Relaxed structures: amorphous Fe74Al13B13

A learned potential made each cell by melting and quenching, and DFT then relaxed it at 0 K.

A cell of the glass, with its volume free (13 Al, 13 B and 74 Fe atoms), relaxed in r2SCAN:
100
Lattice="10.4072 0 0 0 10.4072 0 0 0 10.4072" pbc="T T T"
Fe 8.006 3.71 0.022
Fe 1.269 4.904 0.049
Al 3.135 3.07 0.173
Fe 6.862 1.535 0.32
Al 5.68 4.081 0.493
Fe 3.559 5.556 0.53
Fe 5.121 10.195 0.651
B 10.062 7.57 0.768
Fe 3.919 8.104 0.795
Fe 7.771 9.892 0.934
Fe 1.642 7.29 1.006
Fe 10.242 9.631 1.049
Fe 1.028 1.87 1.166
Fe 2.469 10.252 1.155
Fe 4.782 1.892 1.593
Fe 5.702 6.546 1.574
Fe 8.114 7.539 1.606
B 6.17 8.648 1.777
Fe 9.658 3.497 1.866
Al 10.247 5.86 2.136
Fe 7.752 5.238 2.173
Al 7.056 2.856 2.433
Fe 1.825 4.47 2.375
Fe 9.065 1.191 2.492
Fe 4.286 4.177 2.456
B -0.001 8.059 2.61
Fe 6.36 0.258 2.804
Fe 2.709 2.342 2.767
Al 3.439 6.444 2.838
Fe 2.164 8.547 2.968
Fe 0.878 0.102 3.224
Fe 3.663 0.33 3.229
Fe 8.754 9.347 3.248
Fe 4.641 8.614 3.26
B 8.927 2.982 3.729
Fe 5.758 5.495 3.818
Fe 6.733 7.826 3.756
Fe 0.682 2.391 3.954
Fe 8.933 6.818 3.964
Fe 5.199 2.667 4.083
Fe 1.231 6.575 4.059
Fe 10.19 4.594 4.226
Fe 7.44 1.597 4.557
Fe 2.717 4.614 4.647
B 7.145 9.892 4.678
Fe 0.358 8.674 4.818
Fe 7.291 3.976 4.889
Fe 5.226 0.364 5.003
Fe 9.443 0.212 5.115
Fe 4.229 6.811 5.22
Al 3.188 2.148 5.306
Al 3.082 9.171 5.255
Fe 8.22 8.481 5.639
Fe 9.428 2.469 5.651
Fe 1.33 0.608 5.84
B 0.996 5.322 5.893
Fe 7.047 6.314 5.898
Al 5.028 4.513 6.07
Fe 9.865 6.803 6.123
Fe 5.563 8.703 6.117
Fe 9.1 4.652 6.31
Fe 1.693 7.284 6.471
Fe 7.511 0.336 6.636
B 7.725 2.824 6.62
Fe 1.115 3.243 6.582
Fe 5.701 2.19 6.654
Fe 2.931 5.377 6.991
B 3.63 7.696 7.041
Fe 3.948 0.439 7.073
Al 9.959 9.041 7.339
Al 9.969 1.277 7.654
Fe 5.376 6.674 7.693
Fe 2.154 9.289 7.713
Fe 3.285 2.808 7.776
Fe 7.29 8.342 7.831
B 1.931 1.121 7.863
Fe 6.816 4.271 7.908
Fe 0.667 5.363 8.044
Al 8.562 6.176 8.087
Fe 9.358 3.606 8.375
Fe 7.589 2.005 8.506
Al 5.98 0.061 8.631
Fe 4.359 8.715 8.726
Fe 4.578 4.736 8.778
B 2.499 4.525 8.872
Fe 2.858 6.828 8.957
Fe 8.448 10.197 9.048
Fe 5.185 2.341 9.134
Fe 1.187 2.689 9.096
Fe 0.608 7.621 9.176
Fe 3.293 0.581 9.439
Fe 0.801 10.374 9.406
Fe 8.772 8.035 9.702
B 4.898 6.724 9.799
B 2.384 8.843 9.824
Fe 6.965 5.987 9.92
Fe 6.319 8.267 10.114
B 10.133 3.62 10.287
Fe 9.411 5.673 10.324
Al 9.373 1.551 10.354

A cell of the glass, with its volume free (13 Al, 13 B and 74 Fe atoms), relaxed in r2SCAN:
100
Lattice="10.4318 0 0 0 10.4318 0 0 0 10.4318" pbc="T T T"
Fe 8.563 0.766 0.23
Fe 1.824 2.988 0.216
Fe 0.167 4.963 0.302
Fe 8.854 6.768 0.348
Fe 9.719 9.001 0.391
Al 7.229 8.601 0.473
B 3.625 1.929 0.732
Fe 7.572 4.814 0.679
Fe 1.754 9.324 0.679
Fe 4.496 4 0.89
Fe 5.701 6.482 0.879
Al 7.173 2.527 1.188
B 10.377 0.337 1.322
Fe 9.869 2.498 1.319
Fe 3.526 7.857 1.429
Fe 2.572 5.424 1.557
Fe 4.156 10.283 1.608
Fe 1.885 0.978 1.679
Fe 0.439 7.1 1.83
Fe 6.788 0.111 1.877
B 7.371 6.525 2.058
Fe 5.068 2.059 2.382
Fe 2.878 2.925 2.544
Fe 9.166 5.527 2.489
Fe 0.753 3.92 2.626
Fe 6.054 8.285 2.644
Fe 8.56 8.289 2.672
B 2.504 9.44 2.691
Fe 6.342 4.551 2.791
Fe 0.452 9.342 2.752
Fe 8.99 0.765 2.883
B 4.339 4.253 3.038
Fe 8.35 3.396 3.119
Fe 4.533 6.368 3.146
B 5.377 0.072 3.382
Fe 2.133 7.273 3.506
B 0.747 5.714 3.562
B 10.033 2.651 3.741
Fe 3.338 0.745 3.757
Fe 4.123 8.828 3.809
Fe 6.849 1.689 3.898
Al 0.946 1.035 4.155
Fe 2.656 4.796 4.152
Fe 7.438 6.206 4.174
Fe 10.03 7.259 4.288
Fe 7.149 9.792 4.497
B 2.624 2.698 4.597
Fe 4.671 2.79 4.655
Fe 9.749 4.545 4.721
Fe 9.694 9.645 4.749
Fe 1.899 9.284 4.913
Fe 5.065 5.106 5.115
Fe 7.14 3.809 5.168
Fe 9.094 1.73 5.347
Fe 5.606 7.583 5.334
Fe 4.926 0.106 5.499
Fe 3.334 6.874 5.54
Fe 0.891 3.007 5.65
Fe 1.129 5.942 5.717
Al 8.072 7.898 5.803
B 3.837 8.864 5.823
Fe 2.916 1.396 6.134
Al 6.94 1.354 6.49
Fe 2.882 4.192 6.519
Fe 9.193 5.934 6.532
Al 0.242 8.191 6.585
Fe 0.5 0.472 6.729
Fe 6.817 5.796 6.784
Fe 8.71 9.917 6.915
Al 5.335 3.451 7.026
Fe 6.376 9.231 7
Fe 8.427 3.593 7.068
B 10.149 2.45 7.201
Fe 2.529 9.697 7.319
Fe 4.447 5.853 7.468
Fe 0.421 4.446 7.553
Fe 4.341 8.267 7.687
Fe 2.236 7.048 7.81
Al 4.801 0.661 7.986
Al 1.764 2.356 8.144
Fe 8.823 1.374 8.181
Fe 8.662 8.031 8.497
Fe 0.073 6.526 8.623
Al 8.37 5.276 8.841
Al 6.312 7.307 8.812
Fe 0.763 9.054 8.835
Fe 6.927 2.667 8.98
B 9.317 10.019 8.98
Fe 7.111 10.271 9.019
Fe 4.065 2.845 9.194
Al 2.432 4.896 9.165
B 2.849 8.62 9.293
Fe 9.765 3.16 9.355
Al 5.721 4.816 9.363
Fe 2.909 0.512 9.641
Fe 3.989 6.751 9.749
Fe 0.432 0.897 9.84
Fe 4.88 9.158 9.997
Fe 1.609 7.097 10.253
Fe 5.468 1.218 10.391

A cell of the glass, with its volume free (13 Al, 13 B and 74 Fe atoms), relaxed in r2SCAN:
100
Lattice="10.4426 0 0 0 10.4426 0 0 0 10.4426" pbc="T T T"
Fe 4.781 2.478 0.054
B 1.621 4.507 0.106
Fe 6.039 4.894 0.069
Fe 2.359 2.509 0.579
B 5.806 7.168 0.643
Al 2.198 6.639 0.716
Fe 7.902 7.931 0.66
Fe 0.014 5.333 0.778
Fe 9.738 9.382 0.785
Fe 7.331 0.349 0.865
B 8.556 2.16 0.979
Al 4.125 0.249 1.052
Fe 3.998 8.195 1.274
Fe 1.794 9.002 1.334
B 4.61 3.974 1.434
Fe 8.213 4.18 1.412
Fe 6.419 2.512 1.629
Fe 10.207 1.158 1.726
Fe 4.416 5.963 1.704
Fe 10.278 7.36 1.971
Fe 2.427 4.467 2.079
Fe 7.101 6.258 2.108
Fe 6.153 8.639 2.315
Fe 0.093 3.47 2.461
Fe 2.028 0.62 2.553
Fe 3.964 2.378 2.575
B 0.625 5.651 2.717
Al 8.366 10.127 2.905
Fe 5.794 0.509 3.129
Fe 8.248 2.468 3.107
Fe 5.99 4.437 3.129
Fe 2.319 7.049 3.131
Fe 0.416 9.334 3.236
Fe 3.708 9.225 3.327
Fe 9.013 5.223 3.493
Fe 8.493 7.756 3.473
Fe 4.8 6.917 3.837
Fe 1.763 2.627 3.876
Fe 10.199 1.139 4.054
Al 3.645 4.359 4.385
Fe 5.533 2.496 4.511
Fe 1.14 4.914 4.475
Fe 0.22 7.128 4.536
Al 3.366 0.944 4.636
Fe 6.713 8.927 4.637
Al 6.927 6.212 4.879
Al 7.835 1.136 5.076
Fe 9.862 3.216 5.104
Fe 7.492 3.807 5.074
Fe 9.432 9.546 5.17
Fe 1.876 8.98 5.255
Fe 2.889 6.593 5.423
Fe 5.475 0.372 5.587
Al 4.388 8.615 5.617
Fe 1.142 0.808 5.942
Fe 9.227 5.51 5.948
Fe 5.381 4.544 6.128
Fe 8.429 7.748 6.127
Al 1.587 3.256 6.333
Fe 3.949 2.375 6.711
B 8.571 3.649 6.759
Fe 1.033 5.659 6.762
Fe 0.355 7.945 6.833
Fe 7.268 10.074 6.896
Fe 3.343 10.359 6.946
Fe 6.9 2.309 7.018
Fe 5.299 6.837 6.961
Fe 9.884 10.26 7.419
B 5.296 0.865 7.49
Fe 2.796 7.848 7.521
B 7.06 8.133 7.538
B 1.532 9.672 7.545
Fe 9.856 2.302 7.635
Fe 7.261 5.044 7.635
Al 3.343 5.126 7.551
Fe 5.24 9.147 7.934
B 8.231 0.977 8.082
Fe 1.676 1.428 8.272
Fe 5.338 3.365 8.424
Al 9.735 4.736 8.373
Fe 9.014 7.217 8.402
B 5.314 5.405 8.532
Fe 1.555 3.814 8.697
B 3.335 2.831 8.908
Fe 3.949 0.889 9.013
Fe 1.274 6.356 9.02
Fe 6.581 7.018 9.089
Fe 8.016 9.361 9.057
Fe 6.417 0.878 9.182
Fe 0.503 8.738 9.152
Al 7.711 3.109 9.503
Fe 4.216 6.963 9.518
Fe 2.959 9.176 9.502
Fe 9.242 0.942 9.798
Fe 3.596 4.656 10.083
Fe 8.426 5.763 10.183
Fe 5.716 9.126 10.242
Fe 10.283 3.048 10.306
B 9.945 7.296 10.329
Al 1.228 0.417 10.376

A cell of the glass, with its volume free (13 Al, 13 B and 74 Fe atoms), relaxed in r2SCAN:
100
Lattice="10.4486 0 0 0 10.4486 0 0 0 10.4486" pbc="T T T"
Fe 4.277 7.323 0.003
Fe 9.317 6.589 0.454
Fe 6.743 8.308 0.456
Fe 2.926 3.323 0.646
Fe 0.412 2.736 0.716
Fe 5.919 3.499 0.714
Fe 6.41 5.991 0.697
Fe 1.323 10.336 0.843
Fe 1.366 7.502 1.031
Fe 3.367 1.026 1.108
Al 8.486 4.362 1.256
Al 5.737 0.928 1.385
B 9.078 2.042 1.454
Al 9.683 8.941 1.5
Al 3.433 8.957 1.638
Fe 8.004 0.217 1.676
Fe 3.896 5.343 1.702
Al 0.933 5.002 1.813
Fe 7.766 7.092 2.498
Fe 5.177 7.233 2.504
Fe 7.406 2.573 2.578
Fe 10.255 0.783 2.68
Fe 1.909 2.089 2.683
Al 4.465 3.004 2.679
Fe 6.316 4.822 2.815
Fe 10.207 7.018 2.884
Fe 1.28 9.253 3.004
Fe 9.962 3.226 3.069
Fe 2.463 6.948 3.249
Al 6.498 9.305 3.161
Fe 3.747 0.317 3.387
B 4.32 8.76 3.658
Fe 2.414 4.312 3.785
Fe 8.431 5.096 3.794
Fe 8.977 8.81 3.868
Fe 5.972 1.379 4.036
Al 8.344 0.679 4.206
Fe 4.454 5.344 4.187
Fe 0.386 5.442 4.364
Fe 6.474 6.79 4.628
Fe 1.614 0.585 4.701
B 4.329 7.379 4.685
Fe 3.506 2.283 4.751
B 10.309 10.005 4.764
Fe 0.825 2.826 4.975
Fe 8.353 3.007 4.976
Fe 0.728 8.047 4.97
Fe 5.844 3.576 5.152
Fe 2.95 8.949 5.218
Fe 5.172 10.03 5.336
Al 8.938 6.866 5.424
B 3.424 0.486 5.674
Fe 2.698 6.384 5.656
B 1.501 4.648 5.795
Al 7.458 9.204 5.88
B 0.976 9.815 6.235
Fe 9.966 1.143 6.271
Fe 7.059 1.445 6.251
Fe 3.424 4.006 6.313
Fe 9.824 4.282 6.383
Fe 7.442 4.982 6.46
Fe 5.113 5.717 6.509
Fe 0.555 6.412 6.73
B 6.963 6.998 6.746
Fe 5.068 8.099 6.795
Al 2.014 1.837 6.934
Fe 4.652 1.824 6.867
Fe 9.794 8.709 7.053
Fe 2.039 8.264 7.298
Fe 3.417 10.225 7.675
Fe 5.904 10.283 7.67
Fe 8.282 3.004 7.757
Fe 1.461 4.568 7.824
Fe 5.918 3.565 7.968
Fe 8.799 6.343 8.009
Fe 8.525 0.403 8.079
Fe 3.17 6.326 8.177
Fe 7.432 8.44 8.166
B 6.744 1.608 8.35
Fe 0.71 10.235 8.346
Fe 0.003 2.281 8.503
B 3.946 8.273 8.544
Fe 3.315 3.326 8.634
Fe 6.012 6.601 8.616
Al 0.578 7.116 9.058
B 5.618 8.642 9.072
Fe 7.518 4.77 9.394
Fe 2.213 1.356 9.477
Fe 4.979 1.771 9.457
Fe 9.999 4.511 9.48
B 1.462 3.446 9.576
Fe 9.112 8.776 9.626
Al 4.636 4.952 9.73
B 7.753 6.962 9.692
Fe 2.32 8.812 9.697
Fe 6.933 10.427 9.835
Fe 4.41 9.933 10.003
Fe 7.794 2.291 10.182
Fe 2.159 5.458 10.174
Fe 9.716 0.677 10.36
